Relaxed point defects in HgZn2S3 (Fdd2)

Each is one defect in a periodic cell, named by the atoms that it adds and removes. Nearby atoms may have rearranged, and its site needn't be the most stable one. Unless it was free, the lattice is the bulk crystal's, which may come from another functional.

One S vacancy (Hg12S35Zn24, charge +2), relaxed in r2SCAN:
71
Lattice="0 0 11.0565 -11.82 0 5.5283 0 -11.825 5.5283" pbc="T T T"
Hg -2.386 -1.916 3.053
S -1.816 -4.067 4.106
S -5.913 -0.209 4.248
Zn -7.855 -3.92 5.549
Zn -0.001 -0.019 5.506
Hg -4.002 -4.064 5.55
S -3.822 -9.868 6.82
S -0.153 -1.953 6.794
S -8.05 -1.94 6.809
S -0.113 -9.959 6.923
S -3.807 -1.87 6.859
S -3.957 -6.125 6.996
S -7.867 -5.716 7.007
Hg -5.885 -9.936 8.339
Zn -2.007 -9.794 8.26
Zn -9.812 -5.937 8.278
Zn -5.907 -5.915 8.269
Zn -2 -5.937 8.254
Zn -1.964 -2 8.253
Hg -5.898 -1.866 8.31
Zn -9.407 -2.057 8.607
S -9.721 -7.87 9.583
S -1.83 -7.865 9.58
S -6.034 -7.764 9.647
S -9.981 -3.997 9.598
S -5.785 -4.04 9.634
S -2.148 -3.952 9.561
S -1.975 -11.609 9.759
S -9.837 -0.165 9.763
S -1.986 -0.223 9.786
Hg -0.056 -4.474 10.769
Zn -7.878 -7.923 11.026
Hg -3.915 -7.784 11.05
Zn -7.863 -11.792 11.07
Zn -3.963 -11.802 11.062
Zn -0.01 -7.988 11.06
Hg -11.778 -7.746 11.087
Hg -7.857 -4.076 11.123
Zn -11.81 -3.906 11.065
Zn -3.967 -3.926 11.059
S -7.718 -9.862 12.336
S -4.108 -1.946 12.328
S -4.064 -9.945 12.408
S -7.776 -1.861 12.392
S -7.895 -6.141 12.548
S -3.938 -5.712 12.539
S -0.005 -6.159 12.568
S -11.807 -5.693 12.567
Hg -9.748 -9.884 13.815
Hg -1.964 -9.916 13.803
Zn -5.895 -9.806 13.811
Zn -9.829 -5.912 13.827
Zn -5.915 -5.918 13.809
Zn -2.001 -5.944 13.795
Zn -5.963 -2.007 13.812
Hg -9.904 -1.872 13.777
S -5.768 -7.86 15.098
S -6.059 -3.962 15.101
S -9.986 -7.769 15.201
S -2.087 -7.785 15.195
S -9.712 -4.006 15.196
S -5.924 -11.618 15.293
Zn -0.052 -11.369 16.244
Zn -7.862 -11.789 16.59
Zn -3.972 -11.793 16.598
Zn -3.955 -7.929 16.565
Hg -7.83 -7.792 16.583
S -11.681 -9.922 17.881
S -7.99 -9.939 17.945
Zn -9.826 -9.806 19.318
S -9.842 -11.634 20.816

One S vacancy (Hg12S35Zn24, charge -2), relaxed in r2SCAN:
71
Lattice="0 0 11.0565 -11.82 0 5.5283 0 -11.825 5.5283" pbc="T T T"
Hg -1.296 -1.299 1.904
S -1.737 -3.846 3.905
S -5.97 -0.226 4.247
Hg -3.749 -4.012 5.349
Hg -0.006 -7.673 5.532
Zn -0.045 -3.896 5.459
Zn -7.956 -0.038 5.516
Zn -3.963 -0.034 5.505
Zn -0.108 -0.046 5.472
Zn -3.932 -7.898 5.566
S -3.842 -9.881 6.818
S -7.987 -1.992 6.81
S -0.171 -1.963 6.818
S -0.18 -9.824 6.871
S -3.827 -1.909 6.869
S -3.909 -6.038 7.002
S -7.868 -5.745 7.014
S 0 -5.648 7.027
Zn -9.835 -2.262 8.237
Hg -5.927 -9.987 8.283
Zn -2.01 -9.818 8.331
Zn -9.888 -5.996 8.283
Zn -5.883 -5.898 8.254
Zn -2.005 -2.08 8.323
Hg -5.905 -1.911 8.31
Zn -1.951 -5.775 8.389
S -9.73 -7.947 9.588
S -6.051 -7.793 9.615
S -1.857 -7.829 9.573
S -9.898 -4.092 9.693
S -5.735 -4.068 9.673
S -1.927 -3.901 9.738
S -9.943 -0.351 9.669
S -2.1 -0.132 9.665
S -2.048 -11.642 9.757
Zn -7.891 -7.963 11.03
Zn -3.839 -3.843 11.043
Zn -7.989 -0.083 10.995
Zn -0.025 -7.927 11.057
Hg -3.924 -7.751 11.072
Zn -4.026 -0.046 11.066
Hg -7.81 -4.065 11.159
S -7.79 -9.913 12.342
S -4.153 -9.955 12.377
S -4.079 -1.946 12.369
S -3.927 -5.696 12.549
S -7.818 -1.874 12.451
S -7.872 -6.191 12.565
Hg -1.992 -9.869 13.748
Hg -9.893 -10.035 13.815
Zn -5.955 -9.818 13.82
Zn -9.857 -5.937 13.824
Zn -5.884 -5.94 13.828
Zn -1.904 -5.839 13.811
Zn -5.895 -2.031 13.777
Hg -9.971 -2.04 13.894
S -6.003 -3.983 15.108
S -5.785 -7.885 15.154
S -10.001 -7.85 15.155
S -2.135 -7.739 15.161
S -9.744 -4.135 15.231
S -6.007 -11.634 15.295
Zn -7.854 -3.952 16.526
Zn -0.256 -11.735 16.611
Hg -7.903 -7.839 16.622
Hg -11.281 -3.436 17.513
S -11.699 -9.932 17.846
S -8.097 -10.046 17.939
S -11.817 -6.173 18.056
Zn -9.931 -9.934 19.391
S -10.023 -11.733 20.926

One S vacancy (Hg12S35Zn24, charge -1, atomic moments summing to 0.7 μB), relaxed in r2SCAN:
71
Lattice="0 0 11.0565 -11.82 0 5.5283 0 -11.825 5.5283" pbc="T T T"
Hg -1.277 -1.504 2.055
S -1.781 -3.85 3.931
S -5.944 -0.221 4.258
Hg -3.8 -4.031 5.386
Hg -0.007 -7.725 5.546
Zn -0.075 -3.898 5.469
Zn -3.927 -0.054 5.493
Zn -7.944 -0.034 5.512
Zn -0.089 -0.035 5.478
Zn -3.937 -7.905 5.553
S -3.84 -9.876 6.823
S -8.054 -1.994 6.805
S -0.168 -1.96 6.819
S -0.166 -9.908 6.899
S -3.829 -1.909 6.88
S -3.913 -6.058 7.007
S -7.865 -5.749 7.015
S -0.007 -5.67 7.018
Zn -9.862 -2.205 8.245
Hg -5.925 -9.964 8.304
Zn -2.015 -9.822 8.328
Zn -9.884 -5.995 8.265
Zn -5.884 -5.9 8.264
Zn -1.998 -2.095 8.319
Hg -5.938 -1.908 8.297
Zn -1.955 -5.818 8.378
S -9.738 -7.926 9.591
S -6.055 -7.781 9.638
S -1.86 -7.849 9.582
S -9.965 -4.055 9.623
S -2.009 -11.701 9.697
S -5.739 -4.054 9.672
S -1.933 -3.927 9.729
S -9.931 -0.32 9.68
S -2.065 -0.183 9.724
Zn -7.904 -7.929 11.044
Zn -3.844 -3.843 11.047
Zn -7.97 -0.064 11.016
Zn -0.033 -7.903 11.064
Hg -3.926 -7.766 11.089
Hg -7.854 -4.066 11.097
Zn -4.025 -0.034 11.078
S -7.77 -9.901 12.331
S -4.101 -9.98 12.379
S -7.76 -1.886 12.433
S -4.004 -1.935 12.392
S -0.001 -6.099 12.509
S -3.926 -5.697 12.54
S -7.909 -6.145 12.57
Hg -9.84 -9.984 13.831
Hg -1.974 -9.901 13.792
Zn -5.929 -9.826 13.802
Zn -5.895 -5.928 13.803
Zn -1.918 -5.84 13.816
Hg -9.913 -1.999 13.833
Zn -5.852 -2.02 13.799
Zn -9.887 -5.904 13.855
S -5.776 -7.88 15.122
S -6.023 -3.981 15.107
S -9.998 -7.818 15.176
S -2.122 -7.746 15.164
S -5.994 -11.637 15.294
S -9.777 -4.074 15.264
Zn -7.862 -3.96 16.539
Zn -0.212 -11.762 16.605
Hg -7.867 -7.844 16.611
Hg -11.48 -3.416 17.283
S -11.709 -9.913 17.846
S -8.089 -10.031 17.953
Zn -9.934 -9.904 19.384
S -9.998 -11.723 20.91

One Hg vacancy (Hg11S36Zn24, charge -1, atomic moments summing to 0.7 μB), relaxed in r2SCAN:
71
Lattice="0 0 11.0565 -11.82 0 5.5283 0 -11.825 5.5283" pbc="T T T"
Hg -1.981 -1.884 2.784
S -1.833 -4.046 4.106
S -5.888 -0.189 4.251
Zn -3.858 -7.923 5.508
Hg -3.948 -4.06 5.524
Zn -0.032 -11.733 5.566
Zn 0.001 -4.002 5.571
S -0.174 -9.754 6.685
S -3.8 -9.886 6.815
S -8.019 -1.95 6.808
S -0.131 -1.962 6.788
S -3.815 -1.872 6.873
S -11.695 -1.844 6.861
S -3.943 -6.124 7.021
S -7.875 -5.723 7.006
Zn -1.871 -9.814 8.21
Zn -1.857 -5.909 8.211
Hg -5.878 -9.933 8.286
Zn -9.862 -5.983 8.336
Zn -5.907 -5.92 8.272
Zn -9.866 -2.01 8.28
Zn -1.953 -2.008 8.266
Hg -5.94 -1.893 8.307
S -9.802 -7.875 9.629
S -1.817 -7.864 9.567
S -10.002 -3.967 9.563
S -2.101 -3.97 9.56
S -6.071 -7.785 9.664
S -5.785 -4.058 9.664
S -9.844 -0.166 9.73
S -1.959 -0.192 9.74
S -1.968 -11.601 9.751
Zn -7.891 -11.813 11.043
Zn -7.98 -7.921 11.036
Hg -3.892 -7.812 11.036
Zn -3.915 -3.919 11.044
Zn -11.808 -0.001 11.034
Zn -3.913 -0.01 11.039
Zn -3.914 -11.808 11.059
Hg -7.951 -4.05 11.069
Hg -0.031 -4.031 11.066
S -4.073 -1.955 12.343
S -7.759 -9.87 12.354
S -4.042 -9.946 12.441
S -11.815 -5.867 12.41
S -7.768 -1.864 12.405
S -7.894 -6.12 12.548
S -0.007 -6.111 12.531
S -3.918 -5.735 12.544
Hg -10.018 -9.937 13.678
Zn -9.96 -5.936 13.74
Zn -5.921 -9.817 13.808
Zn -5.914 -5.912 13.801
Zn -5.917 -1.996 13.802
Hg -1.911 -9.798 13.949
Zn -1.952 -5.98 13.859
Hg -9.911 -1.887 13.854
S -5.733 -7.864 15.113
S -6.048 -3.956 15.104
S -9.975 -7.799 15.156
S -9.728 -4.077 15.155
S -5.919 -11.626 15.308
S -1.945 -7.744 15.31
Zn -7.905 -11.819 16.563
Zn -11.805 -7.926 16.585
Hg -7.857 -7.793 16.562
Zn -7.896 -3.912 16.568
S -8.02 -9.95 17.939
S -11.69 -9.886 17.879
Zn -9.865 -9.762 19.381
S -9.869 -11.627 20.832

One Zn vacancy (Hg12S36Zn23, charge -2), relaxed in r2SCAN:
71
Lattice="0 0 11.0565 -11.82 0 5.5283 0 -11.825 5.5283" pbc="T T T"
Hg -1.962 -1.738 2.911
S -1.834 -4.043 4.091
S -5.928 -0.201 4.25
Hg -3.926 -4 5.535
Zn -0.026 -3.852 5.567
S -0.202 -1.905 6.745
S -3.807 -9.861 6.795
S -8.011 -1.962 6.791
S -0.127 -9.971 6.9
S -11.69 -1.853 6.905
S -3.827 -1.849 6.885
S -3.943 -6.108 7.001
S -7.873 -5.719 7.005
Zn -1.917 -2.036 8.241
Hg -5.877 -9.958 8.293
Zn -1.995 -9.863 8.31
Zn -9.862 -5.904 8.299
Zn -5.905 -5.911 8.271
Zn -1.95 -5.923 8.288
Zn -9.818 -1.962 8.31
Hg -5.944 -1.869 8.295
S -9.707 -7.853 9.59
S -1.818 -7.858 9.585
S -10.002 -3.964 9.587
S -2.119 -3.975 9.586
S -6.02 -7.776 9.65
S -5.799 -4.048 9.654
S -2.003 -11.553 9.832
S -9.819 -0.273 9.832
S -1.957 -0.211 9.759
Zn -7.904 -11.809 11.048
Zn -3.934 -11.798 11.006
Zn -7.874 -7.921 11.047
Zn -7.883 -0.032 10.996
Hg -11.811 -7.832 11.076
Hg -3.876 -7.846 11.084
Hg -7.947 -3.984 11.087
Hg -0.02 -3.989 11.076
Zn -3.949 -3.904 11.053
Zn -3.909 -0.015 11.053
S -7.772 -9.862 12.357
S -4.047 -1.959 12.36
S -4.063 -9.97 12.458
S -7.892 -6.102 12.534
S -0.001 -6.096 12.519
S -11.806 -5.727 12.524
S -3.928 -5.725 12.533
S -7.758 -1.855 12.454
Hg -1.779 -9.992 13.719
Hg -10.041 -1.848 13.721
Zn -5.927 -9.813 13.807
Zn -9.858 -5.91 13.827
Zn -5.909 -5.912 13.795
Zn -1.954 -5.924 13.809
Zn -5.894 -2.004 13.806
Hg -9.859 -10.091 13.959
S -5.792 -7.851 15.109
S -2.105 -7.803 15.15
S -6.028 -3.97 15.105
S -9.984 -7.79 15.153
S -9.716 -4.024 15.16
S -5.885 -11.622 15.306
Zn -11.794 -7.973 16.624
Zn -3.939 -7.915 16.551
Hg -7.894 -7.829 16.6
Zn -7.877 -3.912 16.557
Zn -11.817 -0.001 16.563
S -11.618 -9.918 17.805
S -7.996 -9.981 17.942
Zn -9.901 -9.795 19.3
S -9.859 -11.618 20.818

One Zn vacancy (Hg12S36Zn23, charge -1, atomic moments summing to 0.7 μB), relaxed in r2SCAN:
71
Lattice="0 0 11.0565 -11.82 0 5.5283 0 -11.825 5.5283" pbc="T T T"
Hg -1.958 -1.753 2.894
S -1.832 -4.04 4.091
S -5.919 -0.188 4.246
Hg -3.928 -4.017 5.526
Zn -0.025 -3.852 5.57
S -0.197 -1.884 6.722
S -3.807 -9.866 6.799
S -8.01 -1.958 6.797
S -0.131 -9.964 6.896
S -11.686 -1.863 6.899
S -3.81 -1.855 6.881
S -3.943 -6.111 7.002
S -7.874 -5.717 7.006
Zn -1.901 -2.026 8.247
Hg -5.889 -9.939 8.285
Zn -1.992 -9.846 8.313
Zn -9.863 -5.908 8.296
Zn -5.905 -5.911 8.27
Zn -1.951 -5.919 8.284
Zn -9.822 -1.977 8.313
Hg -5.933 -1.887 8.29
S -9.711 -7.858 9.588
S -1.815 -7.854 9.588
S -10.004 -3.968 9.589
S -2.114 -3.967 9.58
S -6.027 -7.777 9.653
S -5.79 -4.048 9.658
S -2.027 -11.561 9.819
S -9.792 -0.263 9.818
S -1.958 -0.2 9.756
Zn -3.948 -11.791 11.041
Zn -7.871 -0.027 11.037
Zn 0.001 -0.002 11.04
Zn -7.901 -11.81 11.052
Zn -7.882 -7.914 11.051
Hg -11.811 -7.814 11.07
Hg -3.88 -7.829 11.075
Hg -7.943 -3.999 11.078
Hg -0.018 -4.008 11.067
Zn -3.937 -3.908 11.056
Zn -3.913 -0.015 11.055
S -7.77 -9.864 12.356
S -4.05 -1.956 12.362
S -4.064 -9.955 12.461
S -7.893 -6.101 12.538
S -0.001 -6.102 12.521
S -11.806 -5.723 12.526
S -3.926 -5.725 12.536
S -7.754 -1.866 12.456
Hg -1.776 -9.977 13.717
Hg -10.042 -1.862 13.716
Zn -5.931 -9.815 13.817
Zn -9.86 -5.912 13.828
Zn -5.909 -5.913 13.793
Zn -1.952 -5.924 13.809
Zn -5.891 -2.009 13.823
Hg -9.86 -10.075 13.942
S -5.787 -7.855 15.109
S -2.103 -7.808 15.147
S -6.034 -3.972 15.111
S -9.985 -7.796 15.154
S -9.718 -4.019 15.156
S -5.897 -11.635 15.304
Zn -11.793 -7.976 16.628
Zn -3.933 -7.915 16.552
Hg -7.89 -7.811 16.592
Zn -7.886 -3.913 16.559
S -11.618 -9.941 17.787
S -8.02 -9.968 17.947
Zn -9.924 -9.806 19.324
S -9.859 -11.637 20.819

One interstitial S atom (Hg12S37Zn24, charge -2), loosely relaxed in r2SCAN:
73
Lattice="0 0 11.0565 -11.82 0 5.5283 0 -11.825 5.5283" pbc="T T T"
Zn -0.037 -0.008 0.032
Hg -2.039 -1.907 2.775
S -1.828 -4.018 4.158
S -5.899 -0.177 4.205
Zn -7.9 -3.834 5.538
Zn -3.904 -0.025 5.46
Hg -4.015 -4.068 5.565
S -3.585 -10.005 6.811
S -6.064 -7.984 6.789
S -7.984 -1.863 6.815
S -0.109 -1.912 6.827
S -0.027 -9.935 6.891
S -11.708 -1.871 6.91
S -3.809 -1.851 6.863
S -3.701 -6.005 7.064
S -8.02 -5.452 7.099
Zn -5.951 -6.103 8.177
Zn -9.832 -2.023 8.244
Zn -1.953 -1.988 8.243
Hg -6.032 -9.962 8.304
Zn -1.876 -9.829 8.282
Zn -9.89 -5.871 8.303
Zn -1.82 -5.852 8.317
Hg -5.914 -1.869 8.36
S -5.716 -4.098 9.547
S -9.712 -7.863 9.57
S -1.792 -7.851 9.581
S -10.02 -3.921 9.607
S -2.027 -3.901 9.585
S -1.926 -11.646 9.759
S -9.865 -0.256 9.758
S -1.941 -0.22 9.755
S -6.006 -7.691 9.955
Hg -7.834 -4.128 10.906
Zn -7.891 -11.791 11.021
Hg -11.8 -7.77 11.041
Zn -3.908 -3.892 10.967
Zn -7.893 -0.13 11.031
Zn -7.919 -7.893 11.119
Zn -0.029 -7.926 11.088
Hg -3.833 -7.771 11.141
Hg -0.002 -4.039 11.12
Zn -11.807 -3.851 11.077
Zn -3.909 -0.013 11.056
S -7.757 -9.885 12.331
S -4.078 -1.974 12.316
S -4.013 -10.023 12.351
S -7.719 -2.009 12.364
S -11.719 -5.681 12.532
S -3.849 -5.607 12.513
S -7.936 -6.054 12.551
S -0.044 -6.117 12.567
Zn -5.872 -9.819 13.708
Zn -5.878 -5.87 13.684
Zn -5.902 -2.015 13.793
Hg -9.807 -1.823 13.783
Hg -9.761 -10.009 13.859
Hg -2.031 -9.889 13.932
Zn -1.982 -5.89 13.868
Zn -9.817 -5.828 13.853
S -5.627 -7.837 14.733
S -6.052 -3.95 15.099
S -10.017 -7.765 15.161
S -2.132 -7.744 15.244
S -9.735 -3.968 15.19
S -5.916 -11.591 15.307
Hg -8.027 -7.89 16.498
Zn -11.807 -11.796 16.593
Zn -4.082 -7.966 16.636
S -11.8 -9.863 17.905
S -8.319 -10.296 17.988
Zn -9.995 -9.871 19.399
S -9.917 -11.666 20.891

One interstitial S atom (Hg12S37Zn24, charge -1, atomic moments summing to 0.7 μB), loosely relaxed in r2SCAN:
73
Lattice="0 0 11.0565 -11.82 0 5.5283 0 -11.825 5.5283" pbc="T T T"
Zn -0.032 -0.023 0.037
Hg -2.054 -1.924 2.764
S -1.861 -4.043 4.155
S -5.904 -0.182 4.197
Zn -3.948 -0.045 5.466
Zn -3.734 -7.939 5.631
Hg -4.003 -4.07 5.598
Zn -7.907 -3.851 5.583
Zn -0.034 -3.846 5.565
S -7.995 -1.877 6.848
S -3.659 -9.967 6.898
S -0.083 -9.962 6.917
S -11.704 -1.87 6.938
S -3.839 -1.86 6.892
S -0.146 -1.912 6.858
S -3.669 -6.042 7.098
S -8.087 -5.517 7.133
Zn -5.947 -6.116 7.991
Hg -5.964 -9.888 8.151
Zn -9.835 -2.019 8.289
Zn -1.994 -1.981 8.282
Zn -1.89 -9.851 8.363
Zn -9.951 -5.863 8.391
Zn -1.803 -5.85 8.384
Hg -5.939 -1.887 8.402
S -5.734 -4.148 9.523
S -9.698 -7.87 9.595
S -1.85 -7.859 9.614
S -2.027 -3.895 9.62
S -6.03 -7.778 9.663
S -10.034 -3.909 9.663
S -1.94 -11.681 9.793
S -9.848 -0.228 9.797
S -1.961 -0.193 9.785
Hg -7.818 -4.093 10.937
Zn -7.849 -11.813 11.03
Zn -7.858 -7.907 11.047
Zn -3.937 -3.891 10.955
Zn -0.097 -7.928 11.119
Hg -3.948 -7.763 11.096
Zn -7.894 -0.061 11.087
Zn -3.92 -0.002 11.078
Hg -11.702 -7.773 11.151
S -4.047 -10.01 12.33
S -7.727 -9.87 12.329
S -4.109 -1.976 12.322
S -7.737 -1.967 12.388
S -7.875 -6.102 12.542
S -3.891 -5.633 12.486
S -0.049 -6.107 12.575
S -11.729 -5.663 12.56
Hg -9.758 -10.054 13.802
Zn -5.882 -9.86 13.757
Zn -2.007 -5.904 13.842
Zn -9.793 -5.836 13.826
Zn -5.887 -5.848 13.764
Zn -5.925 -2.024 13.834
Hg -9.843 -1.851 13.806
Hg -2.036 -9.924 13.859
S -5.309 -7.855 14.66
S -10.172 -7.788 15.076
S -1.959 -7.776 15.22
S -9.712 -3.998 15.198
S -6.06 -3.968 15.156
S -5.924 -11.592 15.343
Hg -8.307 -7.788 16.521
Zn -11.813 -11.807 16.61
Hg -11.799 -4.026 16.658
S -6.041 -7.775 17.212
S -11.74 -9.871 17.918
S -8.207 -10.146 18.036
Zn -9.955 -9.883 19.444
S -9.899 -11.678 20.909

One interstitial Hg atom (Hg13S36Zn24, charge +2), loosely relaxed in r2SCAN:
73
Lattice="0 0 11.0565 -11.82 0 5.5283 0 -11.825 5.5283" pbc="T T T"
Hg -1.96 -1.83 2.817
S -1.922 -4.057 4.043
S -5.87 -0.158 4.207
Zn -0.091 -3.995 5.381
Hg -3.994 -4.042 5.539
Zn -7.779 -3.808 5.532
Zn -3.919 -7.906 5.553
S -0.339 -1.946 6.653
S -3.763 -9.863 6.822
S -8.008 -1.883 6.797
S -3.907 -1.847 6.834
S -0.115 -9.964 6.87
S -11.671 -1.857 6.867
S -3.931 -6.086 7.016
S -7.846 -5.641 6.986
Zn -9.835 -5.84 8.234
Hg -5.829 -9.866 8.289
Zn -1.944 -9.791 8.29
Zn -5.889 -5.869 8.265
Zn -1.954 -5.908 8.274
Zn -9.827 -1.961 8.256
Zn -2.138 -1.985 8.262
Hg -5.964 -1.83 8.344
S -10.029 -3.909 9.536
S -1.817 -7.841 9.564
S -9.682 -7.72 9.597
S -6.032 -7.728 9.632
S -2.131 -3.943 9.553
S -5.819 -3.999 9.653
S -1.963 -0.188 9.72
S -1.929 -11.592 9.793
S -9.793 -0.197 9.777
S -9.837 -11.317 9.952
Hg -7.99 -4.237 10.943
Zn -3.916 -11.781 11.037
Zn -7.843 -7.884 11.044
Zn -0.008 -7.921 11.025
Hg -11.79 -7.827 11.022
Hg -3.898 -7.76 11.02
Zn -3.967 -3.892 11.038
Zn -0.091 -0.018 11.05
Zn -7.727 -11.721 11.167
Hg -0.255 -4.059 11.266
S -7.541 -1.891 12.222
S -3.973 -1.922 12.307
S -4.03 -9.909 12.373
S -7.672 -9.785 12.392
S -11.791 -5.71 12.517
S -3.943 -5.698 12.505
S -0.018 -6.163 12.562
S -7.875 -6.109 12.577
Hg -9.796 -9.987 13.77
Hg -1.947 -9.902 13.816
Zn -5.82 -9.715 13.812
Zn -9.844 -6.075 13.811
Zn -2.01 -5.95 13.784
Zn -5.874 -5.879 13.816
Hg -10.776 -2.938 13.789
Zn -5.74 -1.987 13.785
Hg -8.851 -0.825 13.837
S -5.729 -7.801 15.131
S -6.043 -3.905 15.065
S -9.963 -7.88 15.193
S -2.101 -7.77 15.187
S -5.842 -11.543 15.257
S -9.751 -4.291 15.371
Zn -11.74 -11.705 16.537
Zn -7.788 -11.711 16.464
Zn -3.907 -11.787 16.573
Hg -7.818 -7.706 16.561
S -7.986 -9.907 17.929
S -11.663 -9.84 17.9
Zn -9.834 -9.581 19.308

One interstitial Hg atom (Hg13S36Zn24, charge +1, atomic moments summing to 0.7 μB), loosely relaxed in r2SCAN:
73
Lattice="0 0 11.0565 -11.82 0 5.5283 0 -11.825 5.5283" pbc="T T T"
Hg -1.924 -1.83 2.814
S -1.919 -4.071 4.028
S -5.87 -0.165 4.21
Zn -0.09 -3.984 5.386
Zn -3.918 -7.902 5.54
Hg -3.984 -4.023 5.53
Zn -7.812 -3.849 5.528
S -0.454 -1.979 6.585
S -3.791 -9.86 6.809
S -8.018 -1.897 6.786
S -11.657 -1.844 6.845
S -3.938 -1.843 6.848
S -0.152 -9.944 6.894
S -3.925 -6.085 7.007
S -7.822 -5.665 7.01
Zn -9.828 -5.817 8.236
Hg -5.86 -9.893 8.276
Zn -1.987 -9.764 8.289
Zn -5.874 -5.881 8.279
Zn -1.946 -5.893 8.262
Zn -9.83 -1.969 8.257
Zn -2.135 -1.989 8.252
Hg -5.989 -1.845 8.356
S -6.029 -7.752 9.629
S -1.818 -7.821 9.569
S -9.684 -7.7 9.584
S -10.015 -3.906 9.552
S -2.129 -3.942 9.553
S -5.811 -4.018 9.655
S -1.94 -0.197 9.729
S -1.96 -11.572 9.768
S -9.809 -0.213 9.791
S -9.806 -11.176 10.037
Zn -3.918 -11.787 11.039
Zn -7.848 -7.886 11.038
Hg -11.777 -7.821 11.036
Hg -3.902 -7.764 11.023
Hg -7.981 -4.121 11.027
Zn -3.959 -3.887 11.032
Zn -7.74 -11.724 11.16
Hg -0.206 -4.054 11.219
S -7.422 -1.849 12.169
S -3.941 -1.926 12.316
S -4.021 -9.912 12.378
S -7.663 -9.781 12.405
S -11.788 -5.71 12.511
S -3.946 -5.7 12.503
S -0.019 -6.161 12.566
S -7.876 -6.103 12.558
Hg -9.811 -10.025 13.757
Hg -1.931 -9.922 13.821
Zn -5.816 -9.705 13.812
Zn -9.843 -6.083 13.804
Zn -2.009 -5.96 13.78
Zn -5.883 -5.882 13.81
Hg -10.704 -2.826 13.824
Zn -5.734 -1.992 13.783
Hg -8.915 -0.86 13.857
S -5.739 -7.796 15.137
S -6.049 -3.912 15.066
S -5.831 -11.535 15.244
S -9.97 -7.914 15.169
S -2.095 -7.783 15.182
S -9.758 -4.418 15.429
Zn -7.786 -11.719 16.457
Zn -11.791 -11.765 16.552
Zn -3.899 -11.799 16.568
Zn -0.032 -11.802 16.561
Zn -11.817 -7.921 16.558
Hg -7.849 -7.707 16.563
S -11.661 -9.86 17.887
S -8.001 -9.913 17.919
Zn -9.842 -9.592 19.316

One interstitial Zn atom (Hg12S36Zn25, charge +2), loosely relaxed in r2SCAN:
73
Lattice="0 0 11.0565 -11.82 0 5.5283 0 -11.825 5.5283" pbc="T T T"
Hg -2.005 -1.866 2.781
S -1.862 -4.023 4.123
S -5.915 -0.241 4.313
Zn -3.907 -7.869 5.531
Hg -3.97 -3.987 5.55
Zn -7.876 -3.847 5.482
Zn -0.028 -3.846 5.506
Zn -7.919 -0.009 5.544
Zn -3.913 -0.017 5.533
Hg -0.241 -7.758 5.754
S -3.746 -9.843 6.785
S -8.017 -1.96 6.839
S -0.143 -1.918 6.816
S -0.106 -9.972 6.882
S -3.816 -1.853 6.915
S -11.688 -1.838 6.919
S -3.918 -6.08 7.02
S -7.875 -5.76 7.046
Zn -7.847 -7.869 8.163
Hg -5.661 -10.143 8.325
Zn -1.941 -9.823 8.297
Zn -1.953 -5.856 8.313
Zn -9.975 -5.816 8.325
Zn -5.798 -5.812 8.33
Zn -9.847 -1.983 8.305
Zn -1.96 -2.003 8.283
Hg -5.937 -1.833 8.316
S -9.732 -7.848 9.59
S -6.043 -7.799 9.635
S -1.826 -7.842 9.552
S -9.991 -3.915 9.617
S -2.099 -3.932 9.596
S -5.79 -3.987 9.686
S -1.983 -11.61 9.773
S -9.828 -0.175 9.809
S -1.967 -0.206 9.78
Zn -0.014 -11.808 11.039
Zn -3.924 -3.844 11.042
Zn -7.85 -0.02 11.026
Zn -0.016 -0.02 11.034
Zn -7.881 -7.907 11.149
Zn -0.037 -7.904 11.077
Hg -7.918 -3.973 11.101
Hg -0.046 -3.977 11.102
Zn -3.924 -0.005 11.061
Hg -3.691 -7.796 11.232
S -4.072 -9.961 12.405
S -7.738 -9.88 12.358
S -4.081 -1.924 12.369
S -0.047 -6.088 12.535
S -3.94 -5.67 12.516
S -11.801 -5.643 12.543
S -7.753 -1.815 12.457
S -7.89 -6.073 12.55
Hg -9.807 -9.979 13.824
Zn -5.902 -9.815 13.804
Zn -9.849 -5.874 13.807
Zn -5.901 -5.88 13.782
Zn -1.991 -5.871 13.82
Zn -5.9 -2.013 13.831
Hg -9.911 -1.906 13.835
Hg -1.943 -9.986 13.853
S -10.066 -7.769 15.136
S -5.695 -7.839 15.074
S -2.105 -7.776 15.134
S -6.042 -3.97 15.118
S -9.733 -4.048 15.209
S -5.905 -11.579 15.327
Hg -7.87 -7.752 16.222
S -11.707 -9.862 17.868
S -7.986 -9.866 17.992
Zn -9.949 -9.9 19.354
S -9.874 -11.645 20.846
